Relaxed structures: Hg0.625Zn0.375S0.8125Te0.1875/Zn0.8125Cd0.1875Se on Zn0.0625Cd0.9375S(001)

Each layer is strained to the substrate's lattice, and an alloy is one quasirandom cell.

Bulk Zn0.8125Cd0.1875Se, strained in its (001) plane (Zn0.8125Cd0.1875Se), relaxed in r2SCAN+rVV10:
{"group": "C2", "cell": {"a": 11.664, "b": 11.664, "c": 11.209, "beta": 90.0}, "sites": [["Cd", "2a", 0, 0.7548, 0], ["Cd", "4c", 0.0008, 0.4977, 0.2525], ["Se", "4c", 0.1235, 0.1249, 0.3758], ["Se", "4c", 0.124, 0.1242, 0.8724], ["Se", "4c", 0.1244, 0.8754, 0.6276], ["Se", "4c", 0.1309, 0.3686, 0.6137], ["Se", "4c", 0.1313, 0.8818, 0.1361], ["Se", "4c", 0.1315, 0.6317, 0.3833], ["Se", "4c", 0.1316, 0.3684, 0.1167], ["Se", "4c", 0.1383, 0.6248, 0.875], ["Zn", "2a", 0, 0.2456, 0], ["Zn", "2b", 0, 0.246, 0.5], ["Zn", "2b", 0, 0.7544, 0.5], ["Zn", "4c", 0.0001, 0.0024, 0.7473], ["Zn", "4c", 0.2452, 0.9997, 0.9995], ["Zn", "4c", 0.2455, 0.0001, 0.5013], ["Zn", "4c", 0.247, 0.2498, 0.7469], ["Zn", "4c", 0.2471, 0.25, 0.2524]]}

A superlattice of the two layers (5 Cd, 15 Hg, 19 S, 24 Se, 5 Te and 28 Zn atoms), relaxed in r2SCAN:
96
Lattice="8.2477 0 0 0 8.2477 0 0 0 34.2566" pbc="T T T"
Hg 4.087 0.066 0.52
Zn 4.082 4.135 0.816
Hg 0.285 0.031 0.865
Hg 0.018 4.198 0.886
S 2.233 4.203 2.244
S 6.001 4.231 2.172
Te 6.181 8.139 2.295
S 2.26 8.147 2.405
Zn 2.302 6.136 3.601
Hg 2.084 2.085 3.735
Zn 5.936 5.98 3.725
Hg 6.133 2.211 3.751
Te 0.02 5.988 4.942
S -0.001 2.162 5.191
S 4.098 6.134 5.153
S 4.112 2.051 5.286
Zn 4.117 4.088 6.424
Zn 4.115 8.237 6.44
Hg 8.189 8.221 6.532
Zn 0.019 3.987 6.592
S 2.117 4.03 7.663
S 6.144 4.023 7.673
S 2.225 0.033 7.809
S 5.972 0.027 7.854
Hg 2.156 6.09 9.105
Hg 5.934 6.067 9.153
Hg 2.101 2.092 9.349
Hg 6.144 2.089 9.418
Te 8.206 6.266 10.719
S 0.025 2.206 10.832
S 4.047 5.959 10.891
S 4.091 2.264 10.971
Hg 4.148 8.203 12.03
Hg 0.249 0.219 12.396
Zn 4.097 4.146 12.408
Hg 8.219 4.22 12.548
S 2.219 4.234 13.831
S 5.98 4.21 13.851
S 2.241 8.166 13.879
Te 6.191 8.209 13.881
Hg 2.098 2.073 15.23
Zn 2.202 6.205 15.153
Zn 6 6.04 15.3
Hg 6.136 2.203 15.471
Te 0.022 6.109 16.636
S 4.074 6.285 16.623
S 0.071 2.097 16.825
S 4.042 2.002 16.879
Zn 0.029 0.103 18.036
Zn 4.092 8.22 18.007
Cd 4.062 4.212 18.114
Zn 0.082 3.984 18.184
Se 6.187 0.089 19.336
Se 6.282 3.996 19.507
Se 2.052 8.231 19.462
Se 1.979 4.116 19.691
Zn 2.047 1.976 20.921
Zn 6.205 1.984 20.884
Zn 2.017 6.245 20.927
Cd 6.252 6.224 20.88
Se 4.136 1.943 22.225
Se 8.243 2.04 22.312
Se 4.037 6.297 22.292
Se 0.104 6.191 22.436
Zn 0.022 0.027 23.721
Zn 4.111 0.016 23.728
Zn 0.026 4.091 23.725
Cd 4.124 4.104 23.721
Se 2.053 0.012 25.091
Se 6.205 0 25.057
Se 1.964 4.123 25.219
Se 6.305 4.128 25.194
Zn 2.029 2.026 26.481
Zn 6.231 2.018 26.469
Zn 2.024 6.233 26.501
Zn 6.235 6.237 26.483
Se 4.127 1.951 27.74
Se 4.134 6.316 27.781
Se 0.012 2.023 27.878
Se 0 6.228 27.923
Zn 0.021 4.103 29.192
Cd 4.145 4.116 29.203
Zn 0.022 0.027 29.319
Zn 4.104 0.034 29.251
Se 6.162 0.136 30.616
Se 6.32 4.029 30.646
Se 2.088 0.018 30.691
Se 1.966 4.114 30.659
Zn 2.038 6.152 31.996
Zn 2.031 2.096 32.055
Zn 6.216 2.084 32.111
Cd 6.158 6.21 32.088
Se 4.1 2.277 33.414
Se 0.027 2.091 33.473
Se 3.961 6.03 33.494
Se 0.126 6.225 33.462
